Relaxed structures from a DFT study of these cases:
- tetrakis(dimethylamido)hafnium adsorbed on a full inhibitor layer of benzenethiol (bound by PhSH + OH* → C6H5S* + H2O; 4.2 per nm²) on amorphous HfO2 with 6.7 OH per nm²
- the reaction [C6H5S]* + Hf(NMe2)4 → NMe2* + [C6H5S]Hf(NMe2)3 (Hf(NMe2)4 = tetrakis(dimethylamido)hafnium) at a full inhibitor layer of benzenethiol (bound by PhSH + OH* → C6H5S* + H2O; 4.2 per nm²) on amorphous HfO2 with 6.7 OH per nm²
- the reaction Hf(NMe2)4 → HfC8H24N4(H)* (in which the surface's O-H bond parts, with what it took from the surface in brackets; Hf(NMe2)4 = tetrakis(dimethylamido)hafnium) at a full inhibitor layer of benzenethiol (bound by PhSH + OH* → C6H5S* + H2O; 4.2 per nm²) on amorphous HfO2 with 6.7 OH per nm²
- the reaction O-H* + Hf(NMe2)4 → O-Hf(NMe2)3* + HNMe2 (Hf(NMe2)4 = tetrakis(dimethylamido)hafnium) at a full inhibitor layer of benzenethiol (bound by PhSH + OH* → C6H5S* + H2O; 4.2 per nm²) on amorphous HfO2 with 6.7 OH per nm²
- tetrakis(dimethylamido)hafnium adsorbed on a full inhibitor layer of benzenethiol (bound by PhSH + OH* → C6H5S* + H2O; 4.2 per nm²), less one molecule per cell, on amorphous HfO2 with 6.7 OH per nm²
- the reaction Hf(NMe2)4 → HfC8H24N4(H)* (in which the surface's O-H bond parts, with what it took from the surface in brackets; Hf(NMe2)4 = tetrakis(dimethylamido)hafnium) at a full inhibitor layer of benzenethiol (bound by PhSH + OH* → C6H5S* + H2O; 4.2 per nm²), less one molecule per cell, on amorphous HfO2 with 6.7 OH per nm²
- the reaction [C6H5S]* + Hf(NMe2)4 → NMe2* + [C6H5S]Hf(NMe2)3 (Hf(NMe2)4 = tetrakis(dimethylamido)hafnium) at a full inhibitor layer of benzenethiol (bound by PhSH + OH* → C6H5S* + H2O; 4.2 per nm²), less one molecule per cell, on amorphous HfO2 with 6.7 OH per nm²
- the reaction O-H* + Hf(NMe2)4 → O-Hf(NMe2)3* + HNMe2 (Hf(NMe2)4 = tetrakis(dimethylamido)hafnium) at a full inhibitor layer of benzenethiol (bound by PhSH + OH* → C6H5S* + H2O; 4.2 per nm²), less one molecule per cell, on amorphous HfO2 with 6.7 OH per nm²

They can include metastable forms and reference structures, such as a clean host or a free molecule. Learned potentials proposed many of the starting structures, and made any amorphous part.

A slab (C36H51Hf29N3O58S5), relaxed in r2SCAN+rVV10 with the first 49 atoms held:
182
Lattice="11.0452 0 0 -0.3012 10.8186 0 0 0 35" pbc="T T F"
H 3.936 6.808 6
O 4.147 7.473 6.655
H 0.503 1.544 7.021
H 2.618 3.776 7.005
O 1.034 0.885 7.479
O 1.971 3.436 7.627
H 6.892 8.544 7.691
O 1.544 9.102 7.869
O 9.528 8.735 8.066
Hf 3.057 7.979 8.209
H 4.377 10.627 8.22
O 2.018 6.307 8.3
O 4.565 9.685 8.311
O 6.901 8.257 8.61
Hf -0.088 9.996 8.559
O 10.165 4.413 8.75
Hf 2.333 1.742 8.914
O 4.261 1.958 8.916
Hf 1.026 4.792 8.981
H 6.879 6.044 8.958
O 9.872 0.572 9.287
O 6.962 5.309 9.578
O 7.571 2.533 9.751
Hf 8.725 8.243 9.782
O 1.72 0.124 9.932
Hf 5.617 9.168 10.042
O 1.548 3.061 10.13
Hf 8.717 4.309 10.109
O 3.958 7.954 10.117
Hf 5.618 2.347 10.356
O 9.403 6.454 10.389
O 10.53 9.066 10.431
O 5.564 0.263 10.567
Hf 8.797 1.012 10.78
O 7.66 9.826 10.836
O 0.983 5.385 10.872
O 5.046 4.194 10.951
O 6.887 7.56 10.973
O 9.74 2.813 11.216
Hf 6.206 5.764 11.69
O 1.466 8.172 11.661
Hf 0.733 10.249 11.7
Hf -0.152 6.857 11.828
Hf 0.517 3.438 11.92
O 7.726 4.499 11.956
O 4.279 2.079 12.061
O 6.846 1.814 12.203
Hf 3.387 7.977 12.179
O 5.192 9.052 12.168
O 10.004 0.208 12.239
O 4.167 6.142 12.343
O 1.032 1.515 12.37
O 10.294 5.037 12.601
O 2.804 10.187 12.583
Hf 5.145 0.31 12.658
Hf 4.009 3.96 12.763
O 9.377 8.105 12.788
Hf 7.358 8.711 12.776
O 2.043 4.142 13.219
O 5.782 4.366 13.534
O 6.731 6.881 13.463
Hf 7.446 3.166 13.558
O 6.659 10.468 13.56
O 0.428 9.92 13.716
O 0.354 6.865 13.95
Hf 10.813 1.092 14.007
O 8.855 1.768 14.24
O -0.01 3.163 14.243
O 2.953 8.096 14.263
O 4.4 0.181 14.608
O 3.847 2.893 14.585
Hf 10.261 5.122 14.592
O 8.286 4.736 14.715
Hf 10.102 8.581 14.746
Hf 2.189 10.066 14.76
O 6.444 1.97 14.944
O 7.884 8.704 14.9
O 1.613 1.245 15.116
H 5.666 4.725 15.065
Hf 7.912 0.243 15.182
Hf 1.958 3.406 15.163
Hf 7.425 6.566 15.302
O 9.582 10.514 15.293
O 3.229 5.324 15.541
Hf 1.87 6.839 15.455
O 9.425 6.799 15.643
O 0.865 8.66 15.84
Hf 4.735 1.661 15.891
O 0.787 5.042 15.85
O 5.939 5.082 15.963
O 3.391 3.068 17.015
H 7.229 3.504 17.078
S 3.412 10.421 17.098
C 8.171 3.033 17.326
Hf 4.355 5.248 17.338
S 5.949 7.359 17.251
S 6.781 0.608 17.474
C 8.245 1.647 17.486
C 9.296 3.814 17.526
H 9.206 4.895 17.476
C 9.483 1.062 17.781
H -0.083 6.123 17.804
C 10.614 1.851 17.936
H 3.11 2.843 17.927
C 10.518 3.232 17.851
S 2.684 7.14 17.943
H 9.248 10.81 17.919
H 8.642 7.956 17.96
H 0.334 3.847 18.086
H 0.516 1.389 18.188
H 0.81 9.804 18.291
C 6.609 8.277 18.598
C 7.988 8.436 18.681
C 2.727 10.683 18.704
C 0.127 6.444 18.815
O 4.798 4.439 18.972
C 1.445 10.256 19.046
C 1.388 6.931 19.142
H 4.855 0.773 19.408
H 6.907 3.44 19.382
H 4.7 8.719 19.477
C 5.772 8.855 19.546
H 9.221 5.946 19.562
C 3.863 0.426 19.671
C 8.53 9.191 19.708
C 10.198 6.349 19.803
H 9.605 9.278 19.774
H 7.513 1.887 19.992
S 2.237 3.742 20.168
C 7.229 2.912 20.278
C 1.663 7.351 20.439
C 1.025 10.384 20.365
H 0.002 1.935 20.453
C 6.329 9.619 20.563
C 7.705 9.798 20.645
H 8.147 3.397 20.65
H 2.639 7.752 20.679
H 0.036 10.055 20.652
C 3.435 0.522 20.985
Hf 4.605 4.234 21.124
H 7.312 5.484 21.116
C 10.462 6.777 21.096
C 2.168 0.082 21.339
C 0.006 2.595 21.309
N 6.165 2.909 21.253
H 7.092 7.232 21.263
H 5.678 10.079 21.295
C 0.985 3.586 21.406
C 0.672 7.284 21.407
H 8.133 10.388 21.446
H 4.099 0.956 21.722
N 5.365 6.055 21.655
C 6.798 6.264 21.684
H 9.696 6.701 21.859
H 4.627 8.028 21.959
H 6.933 1.154 22.131
H 9.365 1.644 22.219
C 10.108 2.427 22.315
H 1.824 0.161 22.363
C 6.553 2.146 22.419
C 4.646 7.036 22.434
H 0.889 7.623 22.413
C 0.973 4.418 22.531
H 1.745 5.166 22.637
H 3.61 6.72 22.587
H 7.189 6.226 22.717
H 2.529 2.254 22.793
H 7.357 2.639 22.984
H 5.712 2.006 23.094
N 4.005 3.727 23.063
C 10.107 3.255 23.43
H 5.095 7.169 23.432
C 0.024 4.255 23.527
C 3.169 2.662 23.57
H 5.484 5.003 23.879
H 3.777 1.838 23.99
H 9.373 3.121 24.216
C 4.719 4.296 24.196
H 2.516 3.008 24.385
H 0.046 4.906 24.394
H 5.22 3.509 24.784
H 4.034 4.812 24.888

A slab (C38H58Hf29N4O58S5), relaxed in r2SCAN+rVV10 with the first 49 atoms held:
192
Lattice="11.0452 0 0 -0.3012 10.8186 0 0 0 35" pbc="T T F"
H 3.936 6.808 6
O 4.147 7.473 6.655
H 0.503 1.544 7.021
H 2.618 3.776 7.005
O 1.034 0.885 7.479
O 1.971 3.436 7.627
H 6.892 8.544 7.691
O 1.544 9.102 7.87
O 9.528 8.735 8.066
Hf 3.057 7.979 8.209
H 4.377 10.627 8.22
O 2.018 6.307 8.3
O 4.565 9.685 8.311
O 6.901 8.257 8.61
Hf -0.088 9.996 8.559
O 10.165 4.413 8.75
Hf 2.333 1.742 8.914
O 4.261 1.958 8.916
Hf 1.026 4.792 8.981
H 6.879 6.044 8.958
O 9.872 0.572 9.287
O 6.962 5.309 9.578
O 7.571 2.533 9.751
Hf 8.725 8.243 9.782
O 1.72 0.124 9.932
Hf 5.617 9.168 10.042
O 1.548 3.061 10.13
Hf 8.717 4.309 10.109
O 3.958 7.954 10.117
Hf 5.618 2.347 10.356
O 9.403 6.454 10.389
O 10.53 9.066 10.431
O 5.564 0.263 10.567
Hf 8.797 1.012 10.78
O 7.66 9.826 10.836
O 0.983 5.385 10.872
O 5.046 4.194 10.951
O 6.887 7.56 10.973
O 9.74 2.813 11.216
Hf 6.206 5.764 11.69
O 1.466 8.172 11.661
Hf 0.733 10.249 11.7
Hf -0.152 6.857 11.828
Hf 0.517 3.438 11.92
O 7.726 4.499 11.956
O 4.279 2.079 12.061
O 6.846 1.814 12.203
Hf 3.387 7.977 12.179
O 5.192 9.052 12.168
O 9.983 0.196 12.255
O 1.019 1.508 12.356
O 4.18 6.143 12.36
O 10.28 5.045 12.596
O 2.802 10.202 12.58
Hf 5.139 0.305 12.695
Hf 7.376 8.685 12.746
Hf 4.006 3.949 12.766
O 9.402 8.118 12.804
O 2.042 4.143 13.174
O 6.818 6.858 13.433
O 6.693 10.438 13.509
Hf 7.426 3.167 13.584
O 5.77 4.354 13.575
O 0.44 9.92 13.719
O 0.395 6.862 13.923
Hf 10.789 1.085 13.988
O -0.042 3.166 14.207
O 2.941 8.096 14.241
O 8.857 1.792 14.294
O 4.436 0.109 14.645
O 3.81 2.848 14.596
Hf 10.255 5.151 14.584
Hf 10.139 8.619 14.749
Hf 2.236 10.104 14.749
O 8.279 4.746 14.808
H 5.554 5.253 14.84
O 7.884 8.712 14.926
O 6.485 1.842 14.953
Hf 7.892 0.215 15.138
O 1.561 1.231 15.073
Hf 1.882 3.372 15.114
Hf 7.518 6.652 15.341
Hf 1.866 6.856 15.424
O 9.591 10.541 15.35
O 3.176 5.25 15.472
O 9.535 6.844 15.632
O 5.698 5.751 15.705
O 0.739 5.023 15.868
O 0.887 8.644 15.862
Hf 4.753 1.776 15.972
O 2.855 3.167 16.996
O 5.446 3.268 17.066
Hf 4.375 4.88 17.073
H 7.714 2.713 17.222
S 3.101 10.706 17.24
H 0.179 10.81 17.196
S 6.462 10.714 17.411
S 3.349 7.279 17.507
H 2.569 2.753 17.823
S 6.986 6.38 17.88
H 9.129 8.379 17.993
C 0.837 0.466 18.1
H 1.57 4.749 18.148
C 7.767 2.371 18.248
C 2.21 0.549 18.349
C 7.358 1.075 18.584
H 9.921 0.937 18.805
H 10.366 5.35 18.776
H 8.474 4.256 18.948
C 10.982 0.997 19.012
H 0.949 8.195 18.957
C 8.781 8.169 18.998
C 3.083 7.975 19.096
C 8.202 3.247 19.23
C 1.381 5.002 19.181
C 7.766 7.223 19.195
C 2.663 1.154 19.527
C 0.086 5.331 19.544
H 5.185 7.91 19.487
C 1.826 8.333 19.578
H 3.731 1.214 19.712
S 4.08 4.614 19.669
C 7.41 0.671 19.925
C 4.214 8.165 19.891
H 10.109 9.571 19.899
C 2.427 5.019 20.115
C 9.335 8.837 20.078
C 0.387 1.594 20.184
H 6.818 10.478 20.184
C 1.748 1.667 20.437
C 7.328 6.972 20.505
C 8.289 2.838 20.556
H 6.527 6.255 20.644
C 7.902 1.541 20.892
H 10.724 2.024 20.878
C 10.826 5.659 20.861
C 1.71 8.857 20.861
H 9.815 5.943 21.129
C 4.084 8.674 21.174
H 0.731 9.13 21.235
H 2.093 2.15 21.343
H 8.696 3.516 21.301
C 2.111 5.368 21.435
C 8.89 8.593 21.374
H 6.112 3.296 21.544
C 7.88 7.657 21.58
C 2.83 9.023 21.667
C 0.806 5.676 21.799
H 4.976 8.791 21.781
H 8.049 1.151 21.901
H 3.736 3.257 21.88
H 5.046 5.3 22.046
H 4.52 1.69 22.09
H 2.899 5.452 22.174
H 9.337 9.123 22.208
C 4.425 2.693 22.507
N 5.751 3.358 22.502
H 7.518 7.458 22.586
H 2.723 9.423 22.671
H 10.573 3.381 22.821
C 5.628 4.801 22.825
H 0.606 5.977 22.824
H 6.753 9.799 22.792
H 6.624 5.248 22.857
H 5.73 0.114 23.032
H 9.891 1.835 23.338
H 4.055 2.642 23.534
H 9.484 5.465 23.455
C 6.235 10.4 23.55
C 10.087 2.863 23.657
H 5.134 4.908 23.79
Hf 7.154 2.48 24.021
N 8.852 3.542 24.04
N 7.44 0.506 24.207
H 8.834 10.057 24.22
C 9.092 4.942 24.335
H 5.762 9.714 24.268
H 10.798 2.829 24.495
H 8.172 5.446 24.635
C 8.221 10.661 24.902
H 9.819 5.059 25.151
H 9.177 0.572 25.386
N 6.032 2.928 25.641
H 7.834 9.992 25.683
H 6.53 4.972 25.788
H 5.314 0.961 25.862
C 5.236 1.936 26.345
C 5.93 4.216 26.297
H 4.89 4.575 26.317
H 4.176 2.224 26.367
H 6.277 4.163 27.338
H 5.566 1.825 27.388

A slab (C38H58Hf29N4O58S5), relaxed in r2SCAN+rVV10 with the first 49 atoms held:
192
Lattice="11.0452 0 0 -0.3012 10.8186 0 0 0 35" pbc="T T F"
H 3.936 6.808 6
O 4.147 7.473 6.655
H 0.503 1.544 7.021
H 2.618 3.776 7.005
O 1.034 0.885 7.479
O 1.971 3.436 7.627
H 6.892 8.544 7.691
O 1.544 9.102 7.87
O 9.528 8.735 8.066
Hf 3.057 7.979 8.209
H 4.377 10.627 8.22
O 2.018 6.307 8.3
O 4.565 9.685 8.311
O 6.901 8.257 8.61
Hf -0.088 9.996 8.559
O 10.165 4.413 8.75
Hf 2.333 1.742 8.914
O 4.261 1.958 8.916
Hf 1.026 4.792 8.981
H 6.879 6.044 8.958
O 9.872 0.572 9.287
O 6.962 5.309 9.578
O 7.571 2.533 9.751
Hf 8.725 8.243 9.782
O 1.72 0.124 9.932
Hf 5.617 9.168 10.042
O 1.548 3.061 10.13
Hf 8.717 4.309 10.109
O 3.958 7.954 10.117
Hf 5.618 2.347 10.356
O 9.403 6.454 10.389
O 10.53 9.066 10.431
O 5.564 0.263 10.567
Hf 8.797 1.012 10.78
O 7.66 9.826 10.836
O 0.983 5.385 10.872
O 5.046 4.194 10.951
O 6.887 7.56 10.973
O 9.74 2.813 11.216
Hf 6.206 5.764 11.69
O 1.466 8.172 11.661
Hf 0.733 10.249 11.7
Hf -0.152 6.857 11.828
Hf 0.517 3.438 11.92
O 7.726 4.499 11.956
O 4.279 2.079 12.061
O 6.846 1.814 12.203
Hf 3.387 7.977 12.179
O 5.192 9.052 12.168
O 10 0.196 12.242
O 1.027 1.513 12.358
O 4.175 6.143 12.356
O 10.284 5.043 12.6
O 2.81 10.206 12.594
Hf 5.143 0.304 12.682
Hf 4.004 3.951 12.754
O 9.396 8.123 12.812
Hf 7.369 8.681 12.761
O 2.038 4.143 13.185
O 6.817 6.855 13.446
O 5.771 4.357 13.547
O 6.677 10.438 13.526
Hf 7.429 3.173 13.576
O 0.439 9.919 13.722
O 0.387 6.863 13.925
Hf 10.796 1.084 13.986
O -0.039 3.162 14.224
O 2.937 8.092 14.23
O 8.854 1.776 14.255
O 3.83 2.869 14.578
Hf 10.253 5.151 14.593
O 4.447 0.146 14.653
O 8.28 4.732 14.819
H 5.542 5.209 14.847
Hf 10.13 8.614 14.761
Hf 2.226 10.109 14.758
O 7.871 8.714 14.948
O 6.488 1.895 14.973
Hf 7.897 0.221 15.147
O 1.576 1.23 15.071
Hf 1.894 3.387 15.12
O 9.59 10.544 15.345
Hf 7.501 6.64 15.374
Hf 1.87 6.865 15.419
O 3.138 5.24 15.501
O 9.525 6.838 15.635
O 5.708 5.693 15.709
Hf 4.729 1.759 15.944
O 0.73 5.013 15.888
O 0.887 8.648 15.862
H 8.673 2.44 16.554
O 3.052 3.044 16.932
O 5.567 3.283 17.17
H 6.524 3.416 17.205
Hf 4.302 4.983 17.158
S 3.159 10.685 17.202
H 0.246 10.757 17.333
S 3.513 7.438 17.353
S 6.893 0.192 17.498
C 8.564 2.459 17.635
H 2.748 2.729 17.797
H 9.844 4.174 17.811
S 6.933 6.258 17.898
C 0.952 0.374 18.237
C 7.769 1.517 18.302
C 9.229 3.455 18.345
H 8.458 8.719 18.258
C 2.335 0.489 18.398
H 1.733 5.216 18.576
H 0.954 8.033 18.661
C 3.082 7.971 18.978
H 10.083 0.72 19.115
N 3.715 4.72 19.102
C 8.371 8.218 19.215
C 0.108 0.801 19.251
C 7.688 7.001 19.303
C 2.318 4.899 19.449
C 1.763 8.192 19.365
C 2.856 1.061 19.563
H 5.151 8.043 19.558
H 3.933 1.148 19.68
C 7.645 1.612 19.693
C 9.119 3.53 19.726
H 1.872 3.967 19.825
H 5.5 4.021 19.941
C 4.127 8.202 19.875
H 7.034 0.886 20.219
H 2.176 5.661 20.227
H 9.65 4.296 20.278
C 4.517 4.388 20.251
H 9.419 9.749 20.277
C 0.622 1.342 20.424
C 8.317 2.608 20.391
C 8.901 8.802 20.358
C 1.995 1.482 20.569
H 7.046 5.436 20.624
C 7.563 6.382 20.553
C 1.492 8.628 20.657
H 4.038 3.599 20.852
H 4.671 5.253 20.917
H 0.464 8.793 20.953
H -0.04 1.686 21.208
C 3.844 8.641 21.161
H 2.399 1.936 21.466
H 8.219 2.66 21.471
C 8.772 8.185 21.598
C 2.526 8.853 21.555
C 8.106 6.968 21.689
H 4.663 8.818 21.851
H 5.702 2.504 22.168
H 4.002 0.751 22.538
H 9.194 8.643 22.485
H 8.016 6.467 22.647
H 2.305 9.204 22.558
S 0.938 3.979 22.807
H 3.648 5.962 22.805
C 5.548 2.834 23.204
H 5.75 3.906 23.251
C 3.882 1.135 23.56
N 4.198 2.551 23.646
H 0.965 6.765 23.6
H 5.054 6.587 23.686
H 6.292 2.317 23.829
C 10.898 4.942 23.83
C 3.974 6.388 23.76
H 2.839 0.948 23.851
H 3.464 7.356 23.863
C 0.096 6.302 24.054
H 4.525 0.534 24.22
H 9.559 3.307 24.207
C 9.751 4.359 24.383
Hf 2.788 3.737 24.458
C 10.268 7.05 24.834
N 3.658 5.506 24.867
H 10.473 8.102 25.002
C 8.879 5.117 25.154
C 9.135 6.464 25.388
H 7.994 4.651 25.574
H 8.453 7.053 25.99
C 3.969 6.104 26.145
N 2.196 2.968 26.224
H 5.035 6.364 26.213
H 3.398 7.03 26.305
H 3.299 1.195 26.378
H 0.982 4.686 26.404
C 2.537 1.751 26.924
C 1.203 3.753 26.937
H 0.252 3.213 27.043
H 3.739 5.414 26.959
H 1.662 1.097 27.053
H 2.932 1.965 27.927
H 1.554 4.024 27.943

A slab (C26H35Hf28NO58S4), relaxed in r2SCAN+rVV10 with the first 49 atoms held:
152
Lattice="11.0452 0 0 -0.3012 10.8186 0 0 0 35" pbc="T T F"
H 3.936 6.808 6
O 4.147 7.473 6.655
H 0.503 1.544 7.021
H 2.618 3.776 7.005
O 1.034 0.885 7.479
O 1.971 3.436 7.627
H 6.892 8.544 7.691
O 1.544 9.102 7.869
O 9.528 8.735 8.066
Hf 3.057 7.979 8.209
H 4.377 10.627 8.22
O 2.018 6.307 8.3
O 4.565 9.685 8.311
O 6.901 8.257 8.61
Hf -0.088 9.996 8.559
O 10.165 4.413 8.75
Hf 2.333 1.742 8.914
O 4.261 1.958 8.916
Hf 1.026 4.792 8.981
H 6.879 6.044 8.958
O 9.872 0.572 9.287
O 6.962 5.309 9.578
O 7.571 2.533 9.751
Hf 8.725 8.243 9.782
O 1.72 0.124 9.932
Hf 5.617 9.168 10.042
O 1.548 3.061 10.13
Hf 8.717 4.309 10.109
O 3.958 7.954 10.117
Hf 5.618 2.347 10.356
O 9.403 6.454 10.389
O 10.53 9.066 10.431
O 5.564 0.263 10.567
Hf 8.797 1.012 10.78
O 7.66 9.826 10.836
O 0.983 5.385 10.872
O 5.046 4.194 10.951
O 6.887 7.56 10.973
O 9.74 2.813 11.216
Hf 6.206 5.764 11.69
O 1.466 8.172 11.661
Hf 0.733 10.249 11.7
Hf -0.152 6.857 11.828
Hf 0.517 3.438 11.92
O 7.726 4.499 11.956
O 4.279 2.079 12.061
O 6.846 1.814 12.203
Hf 3.387 7.977 12.179
O 5.192 9.052 12.168
O 9.999 0.195 12.243
O 1.028 1.512 12.358
O 4.173 6.142 12.355
O 10.283 5.042 12.598
O 2.81 10.206 12.596
Hf 5.136 0.302 12.686
Hf 4.006 3.951 12.756
O 9.397 8.122 12.808
Hf 7.368 8.683 12.759
O 2.04 4.14 13.185
O 6.806 6.861 13.443
O 6.67 10.436 13.529
Hf 7.431 3.168 13.576
O 5.773 4.354 13.55
O 0.443 9.922 13.722
O 0.389 6.863 13.923
Hf 10.797 1.086 13.985
O -0.037 3.163 14.221
O 2.937 8.094 14.233
O 8.857 1.776 14.257
O 3.832 2.865 14.583
Hf 10.255 5.15 14.591
O 4.44 0.141 14.663
O 8.284 4.729 14.818
Hf 10.132 8.618 14.756
Hf 2.22 10.108 14.77
H 5.56 5.18 14.858
O 7.881 8.718 14.94
O 6.49 1.887 14.975
Hf 7.904 0.214 15.147
O 1.574 1.233 15.08
Hf 1.896 3.39 15.12
O 9.598 10.547 15.345
Hf 7.506 6.641 15.364
Hf 1.869 6.863 15.418
O 3.139 5.24 15.49
O 9.528 6.839 15.627
O 5.725 5.668 15.719
Hf 4.734 1.758 15.947
O 0.731 5.012 15.888
O 0.888 8.653 15.86
H 8.706 2.431 16.578
O 3.055 3.063 16.945
O 5.58 3.282 17.159
H 6.539 3.406 17.174
Hf 4.309 4.986 17.151
S 3.172 10.694 17.226
H 0.587 0.435 17.425
S 3.478 7.425 17.363
S 6.943 0.159 17.504
C 8.551 2.47 17.653
H 2.737 2.726 17.795
H 9.693 4.28 17.83
H 8.92 8.504 17.842
S 6.965 6.356 17.875
C 7.782 1.5 18.313
C 1.068 0.689 18.363
C 9.111 3.532 18.359
C 2.448 0.523 18.506
H 1.794 5.126 18.692
H 0.933 8.066 18.705
C 8.66 8.284 18.872
C 3.061 7.918 19.004
N 3.822 4.732 19.12
C 7.75 7.263 19.155
H 10.297 1.281 19.325
C 0.32 1.156 19.438
C 1.751 8.156 19.412
C 2.435 4.82 19.529
H 5.131 7.903 19.565
C 3.063 0.841 19.723
C 7.616 1.609 19.698
C 8.927 3.641 19.731
H 9.904 9.828 19.658
H 4.133 0.696 19.828
H 2.059 3.854 19.897
H 5.72 4.291 19.884
C 4.116 8.066 19.904
C 9.204 9.039 19.898
H 7.037 0.856 20.22
C 4.689 4.406 20.225
H 9.352 4.477 20.273
H 2.288 5.56 20.328
C 8.183 2.671 20.394
C 7.421 7 20.49
C 0.926 1.45 20.653
H 4.39 3.461 20.704
H 6.721 6.207 20.717
C 1.504 8.501 20.736
C 2.301 1.293 20.79
H 4.664 5.187 21.004
H 0.484 8.669 21.055
C 3.856 8.409 21.223
C 8.854 8.795 21.222
H 0.329 1.81 21.482
H 8.03 2.742 21.465
C 7.967 7.765 21.512
C 2.548 8.619 21.645
H 2.786 1.522 21.732
H 4.685 8.512 21.916
H 9.274 9.4 22.017
H 7.693 7.553 22.54
H 2.341 8.884 22.675

A slab (C32H54Hf29N4O59S4), relaxed in r2SCAN+rVV10 with the first 49 atoms held:
182
Lattice="11.0452 0 0 -0.3012 10.8186 0 0 0 35" pbc="T T F"
H 3.936 6.808 6
O 4.147 7.473 6.655
H 0.503 1.544 7.021
H 2.618 3.776 7.005
O 1.034 0.885 7.479
O 1.971 3.436 7.627
H 6.892 8.544 7.691
O 1.544 9.102 7.869
O 9.528 8.735 8.066
Hf 3.057 7.979 8.209
H 4.377 10.627 8.22
O 2.018 6.307 8.3
O 4.565 9.685 8.311
O 6.901 8.257 8.61
Hf -0.088 9.996 8.559
O 10.165 4.413 8.75
Hf 2.333 1.742 8.914
O 4.261 1.958 8.916
Hf 1.026 4.792 8.981
H 6.879 6.044 8.958
O 9.872 0.572 9.287
O 6.962 5.309 9.578
O 7.571 2.533 9.751
Hf 8.725 8.243 9.782
O 1.72 0.124 9.932
Hf 5.617 9.168 10.042
O 1.548 3.061 10.13
Hf 8.717 4.309 10.109
O 3.958 7.954 10.117
Hf 5.618 2.347 10.356
O 9.403 6.454 10.389
O 10.53 9.066 10.431
O 5.564 0.263 10.567
Hf 8.797 1.012 10.78
O 7.66 9.826 10.836
O 0.983 5.385 10.872
O 5.046 4.194 10.951
O 6.887 7.56 10.973
O 9.74 2.813 11.216
Hf 6.206 5.764 11.69
O 1.466 8.172 11.661
Hf 0.733 10.249 11.7
Hf -0.152 6.857 11.828
Hf 0.517 3.438 11.92
O 7.726 4.499 11.956
O 4.279 2.079 12.061
O 6.846 1.814 12.203
Hf 3.387 7.977 12.179
O 5.192 9.052 12.168
O 9.992 0.19 12.249
O 1.02 1.506 12.357
O 4.178 6.146 12.354
O 10.282 5.045 12.609
O 2.813 10.205 12.593
Hf 5.136 0.304 12.686
Hf 7.38 8.693 12.746
Hf 4.005 3.951 12.762
O 9.411 8.123 12.811
O 2.036 4.115 13.159
O 6.84 6.863 13.428
O 6.674 10.439 13.521
Hf 7.432 3.172 13.582
O 5.774 4.362 13.554
O 0.45 9.916 13.725
O 0.396 6.859 13.928
Hf 10.798 1.081 13.991
O -0.041 3.162 14.225
O 8.858 1.782 14.263
O 2.978 8.104 14.253
O 3.821 2.813 14.56
Hf 10.258 5.151 14.602
O 4.45 0.142 14.664
H 5.517 5.292 14.744
O 8.275 4.744 14.836
Hf 10.152 8.609 14.756
Hf 2.239 10.106 14.762
O 7.891 8.721 14.921
O 6.485 1.893 14.977
Hf 7.899 0.216 15.139
O 1.579 1.228 15.072
Hf 1.896 3.373 15.101
O 3.177 5.203 15.318
O 9.596 10.535 15.34
Hf 7.506 6.68 15.351
Hf 1.901 6.849 15.42
O 5.638 5.817 15.596
O 9.53 6.843 15.647
O 0.762 5.013 15.875
O 0.931 8.632 15.86
Hf 4.728 1.761 15.952
H 8.639 2.37 16.643
O 3.048 3.166 16.936
O 5.533 3.419 17.034
Hf 4.284 5.125 17.008
H 6.493 3.524 17.098
O 3.031 6.855 17.215
H 0.206 10.399 17.271
S 3.097 10.689 17.252
S 6.825 0.104 17.435
C 8.339 2.459 17.683
H 2.746 2.881 17.817
S 6.608 6.651 17.781
H 9.433 4.288 17.924
H 2.994 7.46 17.966
C 0.79 0.218 18.096
C 2.133 0.53 18.302
C 7.511 1.504 18.289
H 8.63 8.689 18.274
C 8.791 3.557 18.407
H 1.339 5.175 18.36
H 9.834 0.442 18.808
C 10.873 0.7 18.971
C 8.317 8.271 19.225
H 2.017 8.938 19.178
C 7.36 7.254 19.259
H 4.492 9.182 19.33
C 2.502 1.333 19.386
C 1.317 5.302 19.436
H 10.307 5.896 19.434
S 4.041 4.683 19.524
H 3.549 1.557 19.566
C 7.172 1.653 19.635
C 8.436 3.709 19.74
C 0.185 1.514 20.041
C 0.131 5.686 20.048
H 6.538 0.912 20.11
C 1.522 1.835 20.238
C 2.476 5.111 20.2
C 7.638 2.751 20.349
H 8.784 4.56 20.307
H 4.417 7.727 20.347
C 1.982 8.724 20.259
H 1.933 7.638 20.383
C 4.365 8.828 20.365
C 8.852 8.757 20.412
H 9.6 9.54 20.377
H 6.22 5.931 20.509
C 6.961 6.721 20.488
H 1.042 9.151 20.62
H 10.472 1.904 20.708
H 5.229 9.183 20.94
N 3.119 9.286 20.949
H 1.801 2.49 21.053
H 7.372 2.861 21.393
C 0.056 5.83 21.429
H 5.226 2.442 21.511
C 2.392 5.256 21.591
C 8.432 8.25 21.637
C 7.492 7.226 21.668
H 10.172 6.132 21.895
H 3.603 2.257 22.144
H 3.284 5.106 22.188
C 1.192 5.599 22.198
C 4.662 2.142 22.402
H 7.035 0.717 22.474
H 10.458 10.568 22.452
H 7.16 6.816 22.615
H 8.844 8.644 22.558
Hf 3.095 10.285 22.718
N 4.94 0.788 22.837
H 4.32 7.376 22.772
H 0.469 9.201 22.843
H 0.481 2.068 23.13
H 4.875 2.88 23.194
C 0.162 10.202 23.174
N 1.6 0.275 23.269
C 6.3 0.599 23.286
H 1.153 5.71 23.276
H 6.121 10.412 23.694
C 1.22 1.57 23.779
C 4.191 7.557 23.841
H 2.087 2.229 23.86
H 6.57 1.32 24.074
N 3.602 8.853 24.074
H 10.701 10.079 24.144
H 3.566 6.744 24.246
H 5.178 7.469 24.325
H 0.765 1.494 24.78
C 3.413 9.109 25.487
H 2.965 10.094 25.648
H 2.751 8.363 25.955
H 4.367 9.084 26.035
